Relaxed structures from a DFT study of an N dangling bond (backed by two Si) near the interface of Si3N4 on Si(111)

They can include metastable forms and reference structures, such as a clean host or a free molecule. Learned potentials proposed many of the starting structures, and made any amorphous part.

A periodic cell (H49N166Si344, charge -1), relaxed in HSE06:
559
Lattice="11.5491 13.3358 0 -11.5491 13.3358 0 -0.9832 0.6514 26.3475" pbc="T T T"
Si -4.11 19.838 0.449
Si 1.614 3.389 0.494
Si -4.112 6.502 0.453
Si -0.4 6.684 0.464
Si 1.614 16.724 0.495
Si -0.401 20.018 0.464
Si 3.615 6.922 0.562
Si 3.614 20.257 0.566
Si -5.859 10.204 0.713
Si 1.784 10.182 0.65
Si 5.691 10.203 0.709
Si -0.321 13.65 0.727
Si 11.228 13.65 0.726
Si -6.262 16.936 0.7
Si 5.286 16.934 0.704
Si 1.783 23.517 0.651
Si -8.056 13.525 0.771
Si 3.494 13.524 0.771
Si -2.225 10.234 0.925
Si -2.225 23.57 0.926
Si -2.2 3.387 0.996
Si -2.2 16.722 0.996
Si -4.058 13.52 1.146
Si 7.492 13.519 1.146
Si 1.648 5.687 1.184
Si 1.647 19.022 1.187
Si -0.228 8.998 1.256
Si -0.229 22.333 1.256
Si -4.069 8.849 1.39
Si 7.48 8.849 1.389
Si 3.688 9.1 1.449
Si -7.862 9.1 1.451
Si -9.97 12.397 1.491
Si -6.079 12.403 1.548
Si 1.579 12.397 1.491
Si 5.471 12.401 1.545
Si -6.098 19.098 1.522
Si 5.45 19.097 1.526
Si -2.215 5.665 1.592
Si -8.056 15.723 1.568
Si 3.492 15.721 1.57
Si -4.281 15.813 1.607
Si 7.268 15.812 1.607
Si -2.216 19 1.592
Si -0.219 2.412 1.716
Si -0.219 15.748 1.716
Si -2.112 12.422 1.795
Si 9.438 12.422 1.797
Si 1.674 5.69 3.667
Si -0.221 9.013 3.712
Si 1.673 19.026 3.669
Si -0.222 22.349 3.713
Si -4.097 8.98 3.791
Si 7.452 8.98 3.792
Si 3.64 9.053 3.811
Si 3.638 22.389 3.813
Si -2.193 5.713 3.93
Si -9.916 12.395 3.864
Si -6.063 12.409 3.889
Si 1.635 12.395 3.863
Si 5.489 12.408 3.887
Si -7.989 15.726 3.914
Si 3.561 15.725 3.914
Si -4.159 15.756 3.944
Si 7.391 15.755 3.945
Si -2.194 19.05 3.93
Si -6.033 19.085 3.886
Si 5.515 19.084 3.889
Si -0.241 2.382 4.025
Si -0.241 15.719 4.025
Si -2.119 12.39 4.076
Si 9.43 12.39 4.079
Si 1.697 7.905 4.534
Si 1.696 21.241 4.537
Si 3.572 4.621 4.634
Si -2.145 7.95 4.62
Si -4.123 11.247 4.598
Si 7.427 11.247 4.601
Si -7.975 11.271 4.615
Si 3.577 11.271 4.613
Si 3.571 17.956 4.635
Si -2.145 21.286 4.623
Si -0.227 4.63 4.654
Si -6.021 7.956 4.677
Si 5.529 7.955 4.678
Si -0.212 11.208 4.683
Si -9.874 14.593 4.746
Si -6.06 14.624 4.71
Si -2.213 14.639 4.746
Si 1.675 14.593 4.745
Si 5.49 14.623 4.71
Si 9.336 14.639 4.75
Si -4.127 17.962 4.715
Si -0.228 17.966 4.656
Si 7.423 17.962 4.715
Si -0.212 24.543 4.686
Si 1.695 7.907 6.929
Si 1.691 21.244 6.931
Si -0.255 4.607 7.02
Si -2.169 7.94 6.984
Si -6.034 7.955 7.029
Si 5.518 7.954 7.031
Si -7.963 11.272 6.96
Si -4.138 11.275 6.972
Si -0.233 11.268 7.023
Si 3.593 11.272 6.958
Si 7.413 11.274 6.976
Si -7.96 17.936 7.021
Si -0.256 17.945 7.022
Si 3.587 17.936 7.022
Si -2.17 21.275 6.987
Si -0.235 24.602 7.027
Si -4.107 4.615 7.058
Si -9.872 14.606 7.091
Si -6.038 14.622 7.06
Si -2.211 14.616 7.093
Si 1.678 14.607 7.089
Si 5.512 14.622 7.061
Si 9.338 14.617 7.098
Si -4.106 17.951 7.058
Si 1.691 10.141 7.718
Si -2.196 10.174 7.712
Si -2.196 23.508 7.72
Si 1.687 23.475 7.728
Si -4.111 6.841 7.792
Si -0.233 6.826 7.759
Si 3.606 6.809 7.803
Si -6.051 10.185 7.8
Si 5.501 10.183 7.807
Si -11.811 13.51 7.845
Si -7.939 13.468 7.801
Si -0.261 13.51 7.84
Si 3.61 13.468 7.8
Si 3.605 20.146 7.802
Si -4.11 20.176 7.798
Si -0.233 20.163 7.766
Si -2.188 3.497 7.867
Si 1.657 3.51 7.852
Si -4.141 13.486 7.864
Si 7.408 13.486 7.869
Si -6.017 16.847 7.863
Si -2.187 16.83 7.865
Si 1.656 16.845 7.853
Si 5.531 16.847 7.863
Si -2.201 10.176 10.034
Si 1.689 10.173 10.042
Si -2.201 23.506 10.043
Si -4.136 6.826 10.141
Si -0.233 6.814 10.107
Si -7.924 13.459 10.134
Si 3.63 13.459 10.133
Si -4.127 20.159 10.146
Si -0.238 20.152 10.113
Si 1.675 23.504 10.053
Si -2.204 3.472 10.245
Si 1.644 3.515 10.23
Si 3.626 6.781 10.172
Si -6.059 10.184 10.164
Si 5.502 10.179 10.172
Si -11.808 13.543 10.217
Si -0.255 13.547 10.21
Si -5.982 16.844 10.25
Si -2.202 16.807 10.241
Si 5.566 16.843 10.25
Si 1.644 16.852 10.229
Si 3.621 20.119 10.17
Si -4.151 13.478 10.258
Si 7.4 13.477 10.264
Si -0.254 9.074 10.714
Si -0.263 22.405 10.748
Si 3.56 9.02 10.84
Si -4.106 9.062 10.836
Si -7.938 15.691 10.835
Si 3.61 15.692 10.835
Si 3.554 22.357 10.841
Si -2.194 5.735 10.869
Si -9.859 12.387 10.881
Si -2.176 12.364 10.882
Si 1.692 12.389 10.875
Si 9.372 12.359 10.892
Si -2.19 19.062 10.88
Si -4.098 22.391 10.859
Si 1.683 5.752 11.012
Si 1.681 19.089 11.013
Si -0.278 2.436 11.123
Si -6.078 12.359 11.112
Si 5.472 12.357 11.115
Si -0.277 15.77 11.123
Si -5.998 19.059 11.111
Si 5.546 19.059 11.107
Si -4.102 15.678 11.16
Si 7.445 15.679 11.165
Si -0.29 9.079 13.002
Si -0.332 22.394 13.04
Si -7.947 15.689 13.133
Si 3.605 15.69 13.133
Si -2.2 5.801 13.189
Si 3.468 9.041 13.154
Si -4.163 9.08 13.155
Si -2.175 12.343 13.205
Si 9.37 12.332 13.216
Si -9.896 12.443 13.217
Si 1.669 12.447 13.212
Si -2.192 19.154 13.192
Si -4.134 22.398 13.177
Si 3.456 22.376 13.153
Si 1.771 5.804 13.402
Si 1.766 19.141 13.398
Si -6.161 12.318 13.549
Si -0.3 2.564 13.561
Si 5.401 12.316 13.55
Si -4.084 15.636 13.634
Si 7.468 15.637 13.643
Si -0.294 15.906 13.557
Si -5.951 19.074 13.557
Si 5.589 19.072 13.554
Si -2.194 8.043 13.872
Si -0.204 11.254 13.886
Si -0.212 24.572 13.899
Si -6.127 8.096 13.997
Si 5.438 8.104 13.996
Si -4.108 11.249 14.009
Si 7.44 11.234 14.024
Si -9.881 14.697 14.03
Si 1.669 14.698 14.026
Si -2.202 21.368 14.026
Si 1.519 8.064 14.071
Si -7.9 17.819 14.086
Si 3.637 17.821 14.085
Si 1.506 21.402 14.08
Si -0.258 5.032 14.202
Si -8.171 11.118 14.174
Si 3.388 11.119 14.169
Si -0.252 18.362 14.216
Si -3.92 4.653 14.334
Si -2.015 14.4 14.291
Si 9.531 14.391 14.297
Si 5.32 14.549 14.339
Si -6.227 14.55 14.336
Si -3.903 17.981 14.315
H -3.924 11.052 15.479
H 7.613 11.066 15.494
N -1.881 8.219 15.591
N -6.166 8.711 15.617
N 5.404 8.751 15.605
N 0.143 11.223 15.624
N 0.163 24.576 15.628
N -9.584 14.784 15.736
N 1.969 14.782 15.731
N -8.012 17.216 15.689
N 3.538 17.217 15.689
N -1.895 21.494 15.661
N -0.554 5.875 15.812
N 1.027 8.434 15.791
N -8.55 10.457 15.815
N 2.997 10.455 15.811
H -4.425 15.457 15.798
H 7.103 15.483 15.801
N -0.478 19.136 15.834
N 1.039 21.768 15.794
N -1.711 13.578 15.853
N 9.843 13.584 15.859
N -3.463 4.807 16.028
H -2.187 9.113 15.959
N -3.45 18.109 16.005
H 6.236 8.529 16.147
N -6.76 14.575 16.066
N 4.789 14.573 16.069
H -5.405 8.379 16.202
Si -0.432 7.618 16.306
Si 1.326 10.109 16.316
Si -8.2 15.579 16.307
Si 3.35 15.58 16.306
Si -0.464 20.964 16.28
Si 1.318 23.435 16.32
H -10.012 14.121 16.386
H 1.538 14.121 16.379
Si -1.841 5.015 16.633
Si -7.251 9.579 16.625
Si 4.309 9.584 16.624
Si -1.824 18.348 16.613
H -0.303 3.192 16.67
Si -0.59 12.396 16.659
H -0.297 16.533 16.684
Si -0.584 25.729 16.664
N -4.37 15.564 16.809
N 7.163 15.588 16.811
N -1.275 3.4 16.854
N -1.275 16.721 16.859
Si -2.788 13.37 17.199
Si 8.768 13.367 17.203
Si -4.423 17.266 17.246
N -4.507 13.01 17.275
N 7.045 13.022 17.28
Si 7.104 17.28 17.26
Si -7.505 17.724 17.276
Si 4.027 17.731 17.279
Si -5.599 14.488 17.375
Si 5.95 14.493 17.378
H 3.247 7.632 17.504
H -3.368 7.901 17.537
N -5.901 17.926 17.501
N 5.632 17.951 17.507
H 3.221 20.977 17.515
H -3.436 21.334 17.529
H -8.035 12.417 17.578
H 3.515 12.43 17.578
H 2.019 5.436 17.663
N -6.327 10.571 17.683
N 5.221 10.582 17.682
N -1.884 11.911 17.666
N -10.898 13.057 17.734
N 0.645 13.054 17.728
H 2.003 18.799 17.663
N -1.874 25.264 17.681
N 3.671 8.511 17.784
N 3.668 21.845 17.792
N -8.282 16.21 17.889
N 3.264 16.21 17.889
N 2.956 5.528 18.035
N -0.709 8.164 18.04
N 0.992 10.403 18.018
Si -4.936 11.506 18.044
Si 6.617 11.514 18.045
N 2.941 18.865 18.041
N 0.994 23.734 18.025
N -1.984 5.825 18.148
N -2.048 19.186 18.099
N -0.684 21.473 18.064
H -11.254 13.876 18.219
H 0.301 13.884 18.202
Si -1.909 2.724 18.284
Si -1.9 16.052 18.287
Si -2.299 20.835 18.282
Si -2.276 7.45 18.39
N -2.156 14.375 18.438
N 9.383 14.389 18.437
N -3.697 10.364 18.534
N 7.85 10.384 18.542
N -8.329 12.154 18.512
N 3.218 12.16 18.508
N -3.375 3.626 18.641
N -3.369 16.944 18.639
Si -9.996 11.929 18.708
Si 1.553 11.938 18.706
H -1.5 5.382 18.919
H -1.523 18.804 18.876
Si 0.088 9.344 19.034
N -6.411 14.768 19.015
N 5.136 14.775 19.018
Si 0.084 22.663 19.035
Si -2.306 11.22 19.139
Si -2.301 24.557 19.143
H 0.15 3.521 19.153
Si -7.097 11.155 19.179
Si 4.453 11.161 19.176
H 0.134 16.875 19.156
Si -7.11 8.385 19.301
Si 4.444 8.388 19.296
N -0.6 2.904 19.428
N -5.418 8.118 19.378
Si -7.774 15.897 19.45
N -0.589 16.225 19.432
N -5.419 21.46 19.379
N -5.662 12.064 19.489
N 5.883 12.073 19.488
H -4.215 14.42 19.543
H 7.332 14.425 19.55
Si 3.769 15.896 19.45
Si 3.089 5.581 19.743
Si -4.202 9.257 19.68
Si 3.082 18.917 19.747
Si -4.188 22.588 19.67
Si -2.856 14.006 19.943
Si 8.691 14.01 19.945
H -9.886 15.046 19.927
H 1.63 15.127 19.924
N -3.071 7.784 19.992
N -1.203 10.159 20.005
N -3.071 21.121 19.955
N -1.2 23.498 20.011
N 3.707 7.133 20.143
Si -3.756 4.182 20.176
Si -5.964 13.583 20.169
Si 5.584 13.589 20.171
Si -3.75 17.517 20.166
N 3.709 20.466 20.151
N -4.938 5.42 20.297
N -7.421 9.815 20.269
N 4.12 9.819 20.261
N -2.954 12.331 20.316
N 8.598 12.337 20.322
N -7.475 17.501 20.271
N 4.07 17.501 20.272
N -4.931 18.756 20.291
N 1.182 9.001 20.35
N -10.037 11.967 20.445
N 1.509 11.965 20.442
N 1.188 22.34 20.358
N 1.534 6.107 20.535
Si -4.715 7.019 20.474
N -9.094 15.325 20.498
N 2.447 15.319 20.497
N 1.536 19.444 20.543
Si -4.692 20.357 20.457
Si 2.205 7.691 20.825
H -2.464 7.888 20.81
Si 2.204 21.028 20.832
H -2.437 21.21 20.75
N -2.263 4.529 20.936
N -2.259 17.858 20.934
Si -1.174 3.164 20.999
Si -1.172 16.495 20.999
N -4.341 9.936 21.217
N 7.213 9.935 21.211
N -2.372 15.152 21.156
N 9.174 15.161 21.156
N -4.768 16.578 21.227
N 6.777 16.58 21.233
Si -6.03 17.756 21.219
Si 5.51 17.753 21.223
N -7.173 12.96 21.268
N 4.373 12.966 21.268
Si 1.365 10.485 21.367
Si 1.361 23.822 21.369
Si -8.777 12.51 21.617
Si 2.77 12.514 21.615
N -4.973 13.993 21.566
N 6.57 14 21.57
Si -3.805 11.549 21.71
Si 7.747 11.545 21.709
N 0.329 3.918 21.786
Si -1.334 10.103 21.781
N 0.334 17.251 21.788
Si -1.335 23.436 21.782
Si 0.667 5.576 21.9
Si 0.667 18.911 21.905
Si -7.782 9.649 22.033
Si 3.77 9.651 22.025
Si -3.932 15.302 21.968
Si 7.614 15.303 21.971
N -5.012 7.357 22.148
N -5 20.69 22.138
Si -9.46 15.3 22.208
Si 2.084 15.299 22.209
N -8.808 10.936 22.337
N 2.743 10.937 22.333
N 2.723 8.266 22.374
N 2.728 21.597 22.382
Si -2.112 5.04 22.526
N -0.835 6.21 22.524
Si -4.944 8.98 22.544
N 0.151 10.436 22.516
Si -2.111 18.373 22.522
N -0.835 19.543 22.528
Si -4.937 22.312 22.535
N 0.149 23.773 22.52
N -2.425 11.169 22.599
Si -6.054 13.143 22.57
Si 5.494 13.142 22.57
N -2.424 24.503 22.603
N -1.935 8.7 22.757
N -9.114 13.681 22.768
N 2.432 13.68 22.769
N -1.933 22.036 22.763
N -6.347 18.324 22.869
N 5.198 18.322 22.874
N -5.013 11.894 23.003
N 6.534 11.892 22.999
H 2.604 5.486 23.109
N -6.467 9.556 23.062
N 5.085 9.55 23.053
H 2.603 18.822 23.113
N -10.934 15.266 23.191
N 0.613 15.263 23.193
N -3.483 5.513 23.324
N 1.685 5.887 23.282
N -8.205 16.033 23.253
N 3.343 16.03 23.254
N -3.481 18.843 23.323
N 1.684 19.221 23.288
N -1.593 3.618 23.408
Si -5.081 6.112 23.389
N -1.592 16.951 23.407
Si -5.076 19.451 23.381
Si 0.104 3.53 23.488
Si 0.104 16.864 23.49
Si -1.065 7.478 23.652
N -3.731 15.243 23.667
N 7.818 15.245 23.67
Si -1.065 20.813 23.653
Si 1.972 7.546 23.77
Si -2.642 9.924 23.786
Si 1.971 20.88 23.776
Si -2.642 23.259 23.788
N -6.577 13.911 24.014
N 4.97 13.907 24.016
Si -8.242 14.417 24.028
Si 3.305 14.415 24.028
Si -7.14 17.192 24.001
Si 4.405 17.188 24.005
N 0.425 8.21 24.135
N -4.26 9.538 24.077
Si -5.6 10.659 24.066
Si 5.949 10.653 24.059
N 0.425 21.544 24.139
N -4.26 22.871 24.074
Si 0.188 9.945 24.172
Si 0.186 23.28 24.175
Si -2.418 2.673 24.588
Si -5.183 14.866 24.56
Si 6.365 14.863 24.561
Si -2.418 16.008 24.586
N -1.378 10.165 24.907
Si -10.95 15.056 24.898
Si 0.598 15.054 24.899
N -5.938 16.323 24.881
N 5.609 16.319 24.883
N -1.38 23.502 24.913
Si -3.187 5.703 25.005
H 3.897 7.984 24.96
H -9.529 11.192 24.961
H 2.021 11.193 24.96
Si -3.187 19.037 25.003
H 3.896 21.32 24.966
N -1.861 6.874 25.132
N -1.86 20.207 25.134
N 0.639 3.495 25.163
N -4.807 6.452 25.154
N 2.962 7.65 25.168
H 4.95 12.247 25.212
H -6.594 12.254 25.22
N 0.639 16.828 25.164
H -5.252 16.996 25.218
H 6.294 16.993 25.22
N -4.806 19.788 25.15
N 2.963 20.983 25.173
N 1.13 10.829 25.265
H -1.416 11.093 25.31
H -8.163 18.907 25.319
H 3.386 18.906 25.322
N 1.129 24.163 25.267
H -1.416 24.431 25.311
N -1.187 1.476 25.351
N 5.069 11.247 25.375
N -6.478 11.253 25.381
N -9.379 14.334 25.383
N 2.169 14.332 25.384
N -1.188 14.81 25.351
N -7.661 18.031 25.391
N 3.888 18.029 25.394
N -3.002 4.038 25.598
H -3.881 13.324 25.606
H 7.668 13.32 25.606
N -3.002 17.372 25.597
H -3.402 11.269 25.836
H 8.145 11.271 25.837
N -4.472 14.102 25.864
N 7.079 14.1 25.864
